Relaxed surfaces of Lu2MgHfN4 (I4/mmm)

Miller indices refer to the conventional cell with roughly a = 4.6 Å, c = 9.4 Å. A slab's termination, or an adsorbate's site, needn't be the most stable one. Unless it was free, the lattice is the bulk crystal's, which may come from another functional.

A (100) slab (5 Hf, 10 Lu, 5 Mg and 20 N atoms), relaxed in r2SCAN:
40
Lattice="4.5811 0 0 0 9.3938 0 0 0 24.4022" pbc="T T F"
Lu 2.291 2.331 7.584
Lu 2.291 7.062 7.584
Mg 0 0 7.749
N 2.291 0 7.734
N 0 2.529 7.655
N 2.291 4.697 7.704
N 0 6.865 7.655
Hf 0 4.697 7.835
Hf 2.291 0 9.888
N 2.291 2.204 9.88
Lu 0 2.312 9.911
N 0 4.697 9.923
Mg 2.291 4.697 9.928
Lu 0 7.082 9.911
N 2.291 7.189 9.88
N 0 0 9.953
Mg 0 0 12.201
N 2.291 0 12.201
Lu 2.291 2.335 12.201
N 0 2.522 12.201
Hf 0 4.697 12.201
N 2.291 4.697 12.201
N 0 6.872 12.201
Lu 2.291 7.059 12.201
N 0 0 14.45
Hf 2.291 0 14.515
N 2.291 2.204 14.522
Lu 0 2.312 14.491
N 0 4.697 14.479
Mg 2.291 4.697 14.474
Lu 0 7.082 14.491
N 2.291 7.189 14.522
Hf 0 4.697 16.567
Mg 0 0 16.653
N 2.291 0 16.668
N 0 2.529 16.747
N 2.291 4.697 16.698
N 0 6.865 16.747
Lu 2.291 2.331 16.818
Lu 2.291 7.062 16.818

A (001) slab (3 Hf, 6 Lu, 3 Mg and 12 N atoms), relaxed in r2SCAN with the first 8 atoms held:
24
Lattice="4.5811 0 0 0 4.5811 0 0 0 27.1446" pbc="T T F"
N 2.291 2.291 12.317
Lu 2.291 0 12.479
Lu 0 2.291 12.479
N 0 0 12.642
Hf 0 0 14.828
N 2.291 0 14.828
N 0 2.291 14.828
Mg 2.291 2.291 14.828
N 0 0 7.705
Lu 2.291 0 7.846
Lu 0 2.291 7.846
N 2.291 2.291 8
Mg 0 0 10.069
N 2.291 0 10.118
N 0 2.291 10.118
Hf 2.291 2.291 10.138
N 0 0 16.996
Lu 2.291 0 17.199
Lu 0 2.291 17.199
N 2.291 2.291 17.415
Mg 0 0 19.518
N 2.291 0 19.501
N 0 2.291 19.501
Hf 2.291 2.291 19.481
